Relaxed structures from a DFT study of the step SnH4(g) → SnH3* + H* (at an adatom and the nearest rest atom (bare Si and bare Si)) on clean Si(111)-2×2 with adatoms

They can include metastable forms, forms that only their symmetry keeps from distorting, and reference structures, such as a clean host or a free molecule. Many lattices were held, and may come from another functional. Learned potentials proposed many of the starting structures, and made any amorphous part.

A slab (16 H, 99 Si and 1 Sn atoms), relaxed in r2SCAN+rVV10 with the first 36 atoms held:
116
Lattice="13.3149 0 0 6.6575 11.5311 0 0 0 25" pbc="T T F"
H 0 0 4.75
H 6.657 0 4.75
H 3.329 1.922 4.75
H 9.986 1.922 4.75
H 6.658 3.844 4.75
H 13.315 3.844 4.75
H 3.329 5.766 4.75
H 9.986 5.766 4.75
H 6.657 7.687 4.75
H 13.315 7.687 4.75
H 9.986 9.609 4.75
H 16.644 9.609 4.75
Si 0 0 6.24
Si 6.657 0 6.24
Si 3.329 1.922 6.24
Si 9.986 1.922 6.24
Si 6.658 3.844 6.24
Si 13.315 3.844 6.24
Si 3.329 5.766 6.24
Si 9.986 5.766 6.24
Si 6.657 7.687 6.24
Si 13.315 7.687 6.24
Si 9.986 9.609 6.24
Si 16.644 9.609 6.24
Si 2.219 0 7.025
Si 8.877 0 7.025
Si 5.548 1.922 7.025
Si 12.205 1.922 7.025
Si 2.219 3.844 7.025
Si 8.877 3.844 7.025
Si 5.548 5.766 7.025
Si 12.205 5.766 7.025
Si 8.877 7.687 7.025
Si 15.534 7.687 7.025
Si 5.548 9.609 7.025
Si 12.205 9.609 7.025
Si 5.543 1.922 9.333
Si 12.208 5.77 9.334
Si 5.551 9.605 9.334
Si 2.213 0.005 9.388
Si 12.208 1.922 9.385
Si 15.528 3.838 9.388
Si 8.876 3.85 9.385
Si 5.556 5.768 9.388
Si 8.874 7.684 9.389
Si 15.532 7.691 9.389
Si 12.213 9.607 9.388
Si 15.534 11.525 9.385
Si 4.45 0.019 10.14
Si 7.734 1.922 10.127
Si 4.45 3.825 10.14
Si 11.114 3.875 10.137
Si 4.45 7.709 10.15
Si 17.772 11.499 10.137
Si 14.419 1.922 10.204
Si 7.769 5.766 10.204
Si 14.399 5.765 10.151
Si 11.108 7.666 10.15
Si 7.742 9.61 10.151
Si 14.427 9.608 10.204
Si 4.479 0.056 12.495
Si 7.71 1.922 12.466
Si 4.48 3.788 12.494
Si 11.131 3.906 12.479
Si 14.343 5.757 12.509
Si 11.13 7.613 12.507
Si 17.787 7.761 12.507
Si 7.685 9.619 12.509
Si 17.788 11.469 12.479
Si 14.402 1.923 12.578
Si 7.777 5.777 12.578
Si 14.434 9.598 12.578
Si 9.993 1.922 12.902
Si 16.641 5.77 12.93
Si 9.983 9.604 12.93
Si 13.306 0.011 13.422
Si 3.309 1.922 13.357
Si 13.306 3.834 13.423
Si 6.677 3.852 13.371
Si 9.981 5.754 13.42
Si 6.659 7.683 13.409
Si 13.317 7.693 13.409
Si 16.638 9.62 13.42
Si 13.335 11.523 13.372
Si 9.986 1.924 15.135
Si 16.629 5.779 15.207
Si 9.972 9.604 15.207
Si 3.34 1.924 15.75
Si 6.686 0.023 15.768
Si 6.685 3.823 15.766
Si 13.199 3.938 15.831
Si 10.121 5.737 15.827
Si 13.24 7.553 15.816
Si 6.584 7.824 15.815
Si 16.777 9.641 15.827
Si 19.854 11.438 15.83
Si 15.549 3.966 16.337
Si 5.428 5.783 16.333
Si 15.588 7.613 16.324
Si 8.931 7.765 16.323
Si 12.084 9.594 16.335
Si 8.89 11.413 16.337
Si 9.01 0.179 16.393
Si 11.988 1.923 16.393
Si 9.008 3.668 16.392
Si 5.548 1.923 16.505
Si 12.199 5.763 16.927
Si 18.856 9.613 16.927
Si 16.637 5.775 17.615
Si 9.977 9.602 17.615
Si 9.985 1.923 17.811
Sn 5.568 1.929 19.079
H 9.961 1.924 19.308
H 6.458 0.586 19.662
H 3.972 1.838 19.695
H 6.299 3.365 19.66

A slab (16 H, 99 Si and 1 Sn atoms), relaxed in rev-vdW-DF2 with the first 36 atoms held:
116
Lattice="13.3149 0 0 6.6575 11.5311 0 0 0 25" pbc="T T F"
H 0 0 4.75
H 6.657 0 4.75
H 3.329 1.922 4.75
H 9.986 1.922 4.75
H 6.658 3.844 4.75
H 13.315 3.844 4.75
H 3.329 5.766 4.75
H 9.986 5.766 4.75
H 6.657 7.687 4.75
H 13.315 7.687 4.75
H 9.986 9.609 4.75
H 16.644 9.609 4.75
Si 0 0 6.24
Si 6.657 0 6.24
Si 3.329 1.922 6.24
Si 9.986 1.922 6.24
Si 6.658 3.844 6.24
Si 13.315 3.844 6.24
Si 3.329 5.766 6.24
Si 9.986 5.766 6.24
Si 6.657 7.687 6.24
Si 13.315 7.687 6.24
Si 9.986 9.609 6.24
Si 16.644 9.609 6.24
Si 2.219 0 7.025
Si 8.877 0 7.025
Si 5.548 1.922 7.025
Si 12.205 1.922 7.025
Si 2.219 3.844 7.025
Si 8.877 3.844 7.025
Si 5.548 5.766 7.025
Si 12.205 5.766 7.025
Si 8.877 7.687 7.025
Si 15.534 7.687 7.025
Si 5.548 9.609 7.025
Si 12.205 9.609 7.025
Si 5.543 1.922 9.34
Si 12.208 5.771 9.341
Si 5.551 9.605 9.341
Si 2.213 0.006 9.398
Si 12.207 1.922 9.394
Si 15.527 3.838 9.399
Si 8.877 3.85 9.394
Si 5.556 5.769 9.398
Si 8.874 7.685 9.399
Si 15.532 7.691 9.398
Si 12.213 9.606 9.398
Si 15.534 11.525 9.395
Si 7.733 1.922 10.144
Si 4.45 0.019 10.159
Si 14.418 1.922 10.225
Si 4.45 3.825 10.158
Si 11.116 3.877 10.155
Si 7.77 5.767 10.225
Si 14.399 5.765 10.17
Si 4.451 7.71 10.169
Si 11.108 7.665 10.169
Si 7.742 9.61 10.171
Si 14.428 9.608 10.225
Si 17.773 11.498 10.155
Si 4.482 0.06 12.523
Si 7.705 1.923 12.49
Si 4.483 3.785 12.521
Si 11.133 3.911 12.504
Si 14.336 5.757 12.538
Si 11.132 7.608 12.536
Si 17.789 7.768 12.537
Si 7.679 9.62 12.539
Si 17.791 11.465 12.504
Si 14.399 1.924 12.609
Si 7.778 5.78 12.609
Si 14.436 9.597 12.609
Si 9.993 1.922 12.919
Si 16.64 5.771 12.949
Si 9.983 9.604 12.95
Si 3.308 1.923 13.394
Si 6.679 3.853 13.41
Si 13.337 11.523 13.411
Si 13.304 0.012 13.467
Si 13.304 3.834 13.467
Si 9.981 5.753 13.464
Si 6.659 7.683 13.452
Si 13.317 7.693 13.452
Si 16.639 9.623 13.465
Si 9.986 1.924 15.163
Si 16.627 5.781 15.244
Si 9.969 9.603 15.245
Si 6.689 0.021 15.814
Si 3.337 1.925 15.793
Si 6.688 3.826 15.812
Si 13.19 3.947 15.883
Si 10.13 5.735 15.879
Si 13.233 7.543 15.865
Si 6.578 7.834 15.865
Si 16.788 9.644 15.88
Si 19.846 11.431 15.883
Si 9.014 0.181 16.443
Si 11.986 1.923 16.443
Si 9.012 3.666 16.443
Si 15.544 3.968 16.384
Si 5.427 5.786 16.381
Si 15.585 7.619 16.368
Si 8.928 7.76 16.369
Si 12.085 9.591 16.382
Si 8.884 11.413 16.384
Si 5.547 1.923 16.555
Si 12.198 5.764 17.026
Si 18.856 9.613 17.026
Si 16.634 5.779 17.695
Si 9.975 9.6 17.695
Si 9.986 1.924 17.888
Sn 5.562 1.928 19.142
H 9.961 1.924 19.398
H 6.456 0.574 19.732
H 6.3 3.375 19.729
H 3.951 1.839 19.758

A slab (16 H, 99 Si and 1 Sn atoms), relaxed in PBEsol with the first 36 atoms held:
116
Lattice="13.3149 0 0 6.6575 11.5311 0 0 0 25" pbc="T T F"
H 0 0 4.75
H 6.657 0 4.75
H 3.329 1.922 4.75
H 9.986 1.922 4.75
H 6.658 3.844 4.75
H 13.315 3.844 4.75
H 3.329 5.766 4.75
H 9.986 5.766 4.75
H 6.657 7.687 4.75
H 13.315 7.687 4.75
H 9.986 9.609 4.75
H 16.644 9.609 4.75
Si 0 0 6.24
Si 6.657 0 6.24
Si 3.329 1.922 6.24
Si 9.986 1.922 6.24
Si 6.658 3.844 6.24
Si 13.315 3.844 6.24
Si 3.329 5.766 6.24
Si 9.986 5.766 6.24
Si 6.657 7.687 6.24
Si 13.315 7.687 6.24
Si 9.986 9.609 6.24
Si 16.644 9.609 6.24
Si 2.219 0 7.025
Si 8.877 0 7.025
Si 5.548 1.922 7.025
Si 12.205 1.922 7.025
Si 2.219 3.844 7.025
Si 8.877 3.844 7.025
Si 5.548 5.766 7.025
Si 12.205 5.766 7.025
Si 8.877 7.687 7.025
Si 15.534 7.687 7.025
Si 5.548 9.609 7.025
Si 12.205 9.609 7.025
Si 5.542 1.921 9.33
Si 12.208 5.771 9.331
Si 5.551 9.604 9.332
Si 2.213 0.005 9.389
Si 12.207 1.922 9.386
Si 15.528 3.838 9.389
Si 8.876 3.85 9.386
Si 5.556 5.768 9.389
Si 8.874 7.684 9.389
Si 15.531 7.691 9.389
Si 12.213 9.606 9.389
Si 15.534 11.525 9.386
Si 4.45 0.019 10.14
Si 7.732 1.922 10.126
Si 4.45 3.824 10.139
Si 11.116 3.878 10.136
Si 17.773 11.497 10.136
Si 14.419 1.922 10.205
Si 7.77 5.766 10.206
Si 14.398 5.765 10.151
Si 4.45 7.71 10.15
Si 11.108 7.665 10.151
Si 7.741 9.61 10.152
Si 14.427 9.608 10.206
Si 4.484 0.063 12.496
Si 7.701 1.922 12.465
Si 4.484 3.781 12.495
Si 11.136 3.915 12.478
Si 14.333 5.756 12.511
Si 11.134 7.604 12.509
Si 17.79 7.771 12.509
Si 7.675 9.619 12.511
Si 17.793 11.46 12.478
Si 14.4 1.923 12.579
Si 7.776 5.778 12.58
Si 14.434 9.598 12.581
Si 9.994 1.922 12.857
Si 16.64 5.771 12.89
Si 9.983 9.603 12.89
Si 13.306 0.013 13.433
Si 3.306 1.922 13.364
Si 13.306 3.831 13.433
Si 6.679 3.854 13.379
Si 9.977 5.753 13.43
Si 6.66 7.68 13.418
Si 13.318 7.695 13.419
Si 16.634 9.622 13.431
Si 13.336 11.522 13.381
Si 9.985 1.925 15.097
Si 16.625 5.783 15.175
Si 9.968 9.603 15.176
Si 6.688 0.022 15.774
Si 3.335 1.925 15.752
Si 6.686 3.826 15.771
Si 13.189 3.946 15.834
Si 10.129 5.737 15.83
Si 13.234 7.544 15.818
Si 6.578 7.834 15.818
Si 16.787 9.644 15.831
Si 19.845 11.431 15.834
Si 15.544 3.974 16.318
Si 5.42 5.788 16.315
Si 15.587 7.615 16.304
Si 8.931 7.765 16.304
Si 12.078 9.59 16.317
Si 8.884 11.407 16.32
Si 9.017 0.185 16.378
Si 11.981 1.923 16.376
Si 9.015 3.664 16.377
Si 5.546 1.924 16.513
Si 12.198 5.763 16.959
Si 18.855 9.613 16.959
Si 16.632 5.779 17.606
Si 9.973 9.599 17.607
Si 9.987 1.925 17.802
Sn 5.557 1.933 19.083
H 9.967 1.925 19.315
H 6.454 0.593 19.672
H 3.955 1.836 19.693
H 6.28 3.379 19.663
